Relaxed point defects in Ta3Zr13N16 (Pm-3m)

Each is one defect in a periodic cell, named by the atoms that it adds and removes. Nearby atoms may have rearranged, and its site needn't be the most stable one. Unless it was free, the lattice is the bulk crystal's, which may come from another functional.

One N vacancy (N31Ta6Zr26), relaxed in r2SCAN:
63
Lattice="9.0957 0 0 0 9.0957 0 0 0 9.0957" pbc="T T T"
Ta 2.066 0 0
N 4.548 0 0
Ta 7.03 0 0
Ta 0 2.066 0
N 2.231 2.231 0
Zr 4.548 2.25 0
N 6.865 2.231 0
N 0 4.548 0
Zr 2.25 4.548 0
N 4.548 4.548 0
Zr 6.846 4.548 0
Zr 4.548 6.846 0
N 2.231 6.865 0
N 6.865 6.865 0
Ta 0 7.03 0
Ta 0 0 2.066
N 2.231 0 2.231
Zr 4.548 0 2.25
N 6.865 0 2.231
N 0 2.231 2.231
Zr 0 4.548 2.25
N 0 6.865 2.231
Zr 2.273 2.273 2.273
N 4.548 2.27 2.27
Zr 6.823 2.273 2.273
N 2.27 4.548 2.27
Zr 4.548 4.548 2.254
N 6.825 4.548 2.27
Zr 2.273 6.823 2.273
N 4.548 6.825 2.27
Zr 6.823 6.823 2.273
N 0 0 4.548
Zr 2.25 0 4.548
N 4.548 0 4.548
Zr 6.846 0 4.548
Zr 0 2.25 4.548
N 2.27 2.27 4.548
Zr 4.548 2.254 4.548
N 6.825 2.27 4.548
N 0 4.548 4.548
Zr 2.254 4.548 4.548
N 4.548 4.548 4.548
Zr 6.842 4.548 4.548
Zr 0 6.846 4.548
N 2.27 6.825 4.548
Zr 4.548 6.842 4.548
N 6.825 6.825 4.548
Zr 4.548 0 6.846
Zr 2.273 2.273 6.823
N 4.548 2.27 6.825
Zr 6.823 2.273 6.823
Zr 0 4.548 6.846
N 2.27 4.548 6.825
Zr 4.548 4.548 6.842
N 6.825 4.548 6.825
Zr 2.273 6.823 6.823
N 4.548 6.825 6.825
Zr 6.823 6.823 6.823
N 2.231 0 6.865
N 6.865 0 6.865
N 0 2.231 6.865
N 0 6.865 6.865
Ta 0 0 7.03
